Relaxed structures from a DFT study of Ta(NMe2)5 adsorbed on a free monolayer of MoS2, with one top S in 16 missing

They can include metastable forms and reference structures, such as a clean host or a free molecule. Learned potentials proposed many of the starting structures, and made any amorphous part.

A slab (C10H30Mo16N5S31Ta), relaxed in r2SCAN+rVV10 with the first atom held:
93
Lattice="12.6927 0 0 -6.3464 10.9922 0 0 0 27" pbc="T T F"
S 1.587 0.916 5.052
S 4.747 0.94 5.108
S 7.926 0.928 5.145
S 11.109 0.937 5.105
S -0.017 3.647 5.102
S 3.182 3.649 5.107
S 6.34 3.665 5.149
S 9.511 3.666 5.144
S -1.597 6.41 5.138
S 1.581 6.412 5.132
S 4.761 6.41 5.141
S 7.927 6.412 5.145
S -3.195 9.157 5.1
S -0.006 9.164 5.133
S 3.17 9.164 5.133
S 6.359 9.157 5.1
Mo 0.046 1.805 6.619
Mo 3.119 1.807 6.624
Mo -4.764 10.127 6.614
Mo 6.329 1.835 6.699
Mo 9.526 1.836 6.694
Mo -1.586 4.572 6.688
Mo 1.581 4.551 6.663
Mo 4.75 4.574 6.694
Mo 7.925 4.584 6.701
Mo -3.183 7.338 6.69
Mo -0.009 7.327 6.688
Mo 3.172 7.327 6.688
Mo 6.347 7.34 6.691
Mo -1.618 10.093 6.663
Mo 1.581 10.084 6.689
Mo 4.782 10.093 6.663
S 4.669 0.915 8.218
S 11.186 0.919 8.217
S 0.035 3.591 8.21
S 3.128 3.602 8.215
S 9.52 3.668 8.245
S -1.59 6.413 8.248
S 1.581 6.391 8.231
S 4.753 6.418 8.25
S -3.219 9.231 8.212
S -0.024 9.173 8.229
S 3.187 9.173 8.229
S 6.385 9.234 8.21
S 7.93 0.916 8.252
S 6.333 3.663 8.258
S 7.928 6.425 8.253
H 1.838 1.658 9.748
H 0.683 0.39 10.187
H 2.427 0.149 10.446
C 1.607 0.883 10.498
H 4.986 9.735 10.571
H 9.409 2.158 10.733
H 10.698 3.351 10.969
H 1.344 3.779 10.992
H 0.091 5.028 11.016
H 3.875 10.944 11.232
C 9.912 2.793 11.482
C 4.593 10.173 11.503
H 3.165 2.703 11.608
C 0.772 4.433 11.647
H 7.093 9.333 11.568
N 1.472 1.437 11.817
H 9.159 3.511 11.841
H 4.062 9.361 12.024
H 1.464 5.147 12.121
C 2.732 1.964 12.299
N 5.662 10.715 12.31
H 3.469 1.156 12.41
C 6.672 9.691 12.521
N 10.465 2.012 12.56
N 0.039 3.669 12.632
H 8.771 0.736 12.694
Ta -0.261 1.656 12.845
H -1.516 5.106 12.782
H 6.235 8.817 13.025
H -5.2 10.066 13.133
C 9.431 1.351 13.326
H 2.607 2.448 13.269
C -0.794 4.568 13.414
H 8.794 2.09 13.834
H -0.177 5.327 13.917
H 9.864 0.698 14.086
H -1.354 4.025 14.177
N 0.094 1.42 14.781
H 5.501 10.537 14.932
H 1.104 3.246 15.033
C 12.366 0.267 15.56
C 0.818 2.369 15.611
H 1.726 1.912 16.026
H -5.807 10.761 16.018
H 11.693 0.569 16.375
H 0.199 2.698 16.457

A slab (C10H30Mo16N5S31Ta), relaxed in r2SCAN+rVV10 with the first atom held:
93
Lattice="12.6927 0 0 -6.3464 10.9922 0 0 0 27" pbc="T T F"
S 1.587 0.916 5.052
S 4.763 6.422 5.048
S 7.893 6.422 5.046
S -3.198 9.203 5.05
S 6.328 9.178 4.999
S 4.746 0.938 5.102
S 7.91 0.936 5.102
S 11.072 0.917 5.053
S -0.019 3.678 5.073
S 3.167 3.676 5.09
S 6.327 3.678 5.103
S 9.489 3.677 5.089
S -1.609 6.43 5.068
S 1.569 6.43 5.066
S -0.017 9.195 5.087
S 3.163 9.202 5.05
Mo -0.018 1.819 6.607
Mo 3.15 1.84 6.646
Mo 9.505 1.842 6.643
Mo -1.61 4.596 6.63
Mo 1.572 4.595 6.627
Mo 4.748 4.608 6.646
Mo 7.908 4.609 6.645
Mo -3.218 7.363 6.6
Mo -0.021 7.353 6.622
Mo 3.181 7.361 6.6
Mo 6.332 7.398 6.562
Mo -4.827 10.066 6.568
Mo -1.616 10.096 6.644
Mo 1.582 10.095 6.646
Mo 4.791 10.066 6.569
Mo 6.328 1.85 6.662
S 1.523 0.863 8.162
S 4.73 0.927 8.211
S 7.927 0.928 8.211
S 11.129 0.87 8.159
S -0.018 3.662 8.171
S 3.148 3.687 8.199
S 6.328 3.695 8.211
S 9.505 3.687 8.197
S -1.623 6.444 8.166
S 1.578 6.442 8.155
S 4.78 6.51 8.161
S 7.878 6.51 8.158
S -3.275 9.173 8.161
S -0.017 9.17 8.196
S 3.243 9.167 8.159
H 6.001 9.898 9.707
H 6.45 8.252 10.181
C 6.491 9.298 10.492
H -5.147 9.615 10.509
H 6.747 5.66 10.572
H 2.824 5.694 10.669
H 2.464 7.422 10.826
H 2.098 10.142 10.826
H 3.82 10.55 10.851
H 5.124 5.324 11.195
C 2.52 6.481 11.379
H 12.006 0.584 11.521
C 6.146 5.551 11.491
C 2.944 10.411 11.481
H 8.158 7.242 11.62
H 1.505 6.221 11.719
N 5.863 9.477 11.773
H 9.033 0.385 11.941
H 6.561 4.683 12.026
C 6.025 10.836 12.249
N 6.205 6.751 12.292
H 0.742 0.065 12.426
N 3.443 6.593 12.479
H 1.137 8.808 12.546
N 3.177 9.39 12.477
C 7.594 7.089 12.553
H 3.699 4.492 12.675
Ta 4.746 8.11 12.77
H 8.093 6.276 13.099
H 7.672 8.001 13.148
C 1.945 9.146 13.211
H 5.483 10.991 13.183
C 3.47 5.386 13.276
H 2.492 5.213 13.75
H 1.598 10.068 13.698
H 2.088 8.386 13.98
H 4.22 5.454 14.066
N 5.054 8.324 14.715
H 6.205 6.577 14.93
H 3.965 10.111 14.907
C 5.814 7.394 15.534
C 4.559 9.432 15.515
H 6.66 7.901 16.018
H 5.391 9.997 15.958
H 5.187 6.97 16.331
H 3.933 9.067 16.341

A slab (C10H30Mo16N5S31Ta), relaxed in r2SCAN+rVV10 with the first atom held:
93
Lattice="12.6927 0 0 -6.3464 10.9922 0 0 0 27" pbc="T T F"
S 1.587 0.916 5.052
S 11.072 0.919 5.043
S 3.155 9.198 5.045
S 6.33 9.18 5
S 4.746 0.938 5.099
S 7.91 0.939 5.095
S -0.017 3.68 5.075
S 3.167 3.68 5.09
S 6.328 3.682 5.099
S 9.493 3.68 5.087
S -1.605 6.431 5.077
S 1.57 6.431 5.076
S 4.767 6.429 5.053
S 7.893 6.428 5.052
S -3.196 9.2 5.051
S -0.022 9.189 5.088
Mo -0.018 1.817 6.6
Mo 3.153 1.843 6.642
Mo 9.507 1.841 6.638
Mo -1.608 4.595 6.633
Mo 1.573 4.596 6.633
Mo 4.751 4.612 6.644
Mo 7.91 4.61 6.642
Mo -3.215 7.361 6.608
Mo -0.017 7.352 6.634
Mo 3.182 7.362 6.605
Mo 6.333 7.407 6.57
Mo -4.82 10.062 6.569
Mo -1.616 10.097 6.644
Mo 1.577 10.097 6.638
Mo 4.781 10.066 6.559
Mo 6.33 1.854 6.656
S 11.133 0.855 8.149
S 1.524 0.865 8.154
S 4.734 0.932 8.207
S 7.928 0.93 8.205
S -0.018 3.655 8.173
S 3.154 3.688 8.196
S 6.33 3.697 8.207
S 9.505 3.684 8.194
S -1.622 6.44 8.174
S 1.589 6.441 8.173
S 4.783 6.511 8.164
S 7.88 6.505 8.163
S -3.274 9.173 8.165
S -0.017 9.176 8.196
S 3.232 9.178 8.155
H 5.321 9.133 10.025
H 6.992 8.565 10.115
H 6.647 10.305 10.103
H 10.721 2.173 10.418
H 3.01 0.151 10.458
C 6.302 9.342 10.48
H 3.373 10.955 10.519
H 2.093 2.396 10.642
C 10.841 2.118 11.511
C -3.547 10.956 11.521
H -3.799 9.902 11.63
C 3.59 10.924 11.601
C 2.006 2.211 11.722
H -1.026 2.77 11.794
N 11.083 0.751 11.92
H 9.916 2.525 11.946
H 4.823 7.779 11.924
N 6.24 9.34 11.927
H 3.753 9.885 11.885
N 1.716 0.812 11.98
H 3.726 0.167 12.075
H 9.029 0.295 12.107
H 1.221 2.852 12.12
H 6.492 7.254 12.141
H 2.96 2.505 12.181
C 5.779 8.053 12.396
Ta 0.081 0.145 12.884
H 5.639 8.064 13.476
H -4.368 8.861 13.539
N -0.27 1.723 14.127
H 10.337 1.902 14.062
H -1.501 3.417 14.424
C -4.806 8.991 14.528
N 6.887 10.042 14.525
H 1.778 1.726 14.629
C 11.192 2.328 14.583
H 7.467 8.022 14.838
C 0.84 2.184 14.945
H 0.951 3.275 14.87
H -3.999 9.231 15.233
H 11.047 2.169 15.663
C 6.254 10.127 15.824
H 5.531 10.941 15.852
H 0.688 1.945 16.008
H 5.726 9.194 16.074
H -5.696 10.292 16.619

A slab (C10H30Mo16N5S31Ta), relaxed in r2SCAN+rVV10 with the first atom held:
93
Lattice="12.6927 0 0 -6.3464 10.9922 0 0 0 27" pbc="T T F"
S 1.587 0.916 5.052
S 4.751 0.937 5.108
S 7.933 0.929 5.148
S 11.112 0.941 5.109
S -0.018 3.65 5.106
S 3.188 3.647 5.107
S -1.597 6.409 5.148
S 1.585 6.413 5.132
S 4.767 6.407 5.143
S -3.191 9.152 5.105
S -0.001 9.163 5.135
S 3.174 9.164 5.132
S 6.366 9.155 5.101
S 6.349 3.668 5.156
S 9.514 3.666 5.159
S 7.934 6.407 5.157
Mo 0.05 1.807 6.622
Mo 3.123 1.803 6.623
Mo -4.755 10.129 6.615
Mo 6.331 1.835 6.698
Mo 9.531 1.834 6.704
Mo -1.584 4.572 6.7
Mo 1.587 4.552 6.66
Mo 4.753 4.571 6.699
Mo 7.931 4.581 6.718
Mo -3.181 7.339 6.702
Mo -0.005 7.327 6.692
Mo 3.178 7.327 6.687
Mo 6.351 7.338 6.696
Mo -1.613 10.093 6.665
Mo 1.587 10.083 6.691
Mo 4.787 10.095 6.661
S 4.672 0.914 8.219
S 11.197 0.914 8.222
S 0.045 3.599 8.21
S 3.126 3.593 8.217
S 1.588 6.39 8.229
S -3.215 9.238 8.22
S -0.018 9.173 8.233
S 3.195 9.171 8.226
S 6.39 9.236 8.202
S 7.926 0.916 8.251
S 6.332 3.659 8.265
S 9.528 3.659 8.267
S -1.584 6.415 8.256
S 4.756 6.416 8.252
S 7.93 6.428 8.266
H 1.41 1.67 9.876
H -5.422 10.978 10.142
H 2.552 0.534 10.6
C 1.487 0.816 10.571
H 6.007 8.124 10.669
H 2.613 10.546 10.681
H 9.601 1.193 10.889
H -1.805 3.711 10.962
H -0.128 3.162 11.092
H 4.488 8.886 11.166
C 9.174 0.341 11.422
H -4.636 8.933 11.405
C 5.449 8.524 11.529
C -0.999 3.456 11.67
H 8.204 0.649 11.843
N 0.99 1.142 11.88
H 1.923 3.05 11.894
H -0.76 4.381 12.218
H 5.272 7.673 12.205
N 6.193 9.579 12.185
C -5.126 9.14 12.37
N 3.726 10.868 12.448
C 1.817 2.148 12.516
N 11.287 2.395 12.565
H 9.265 3.043 12.566
H 2.772 8.975 12.597
H 2.83 1.759 12.693
Ta 11.98 0.477 12.76
H 7.601 8.206 12.95
H -4.538 9.893 12.896
C 3.126 9.805 13.228
C 10.079 2.802 13.265
H 1.397 2.454 13.476
H 2.256 10.178 13.787
H 9.73 2.016 13.935
H 10.266 3.706 13.862
H 3.838 9.394 13.946
N 12.315 0.389 14.71
H 6.159 9.289 14.791
H -0.501 2.462 15.042
C 6.181 10.151 15.455
C -0.324 1.541 15.595
H -5.54 10.168 15.968
H 0.657 1.611 16.085
H 5.406 10.02 16.223
H 11.612 1.46 16.387
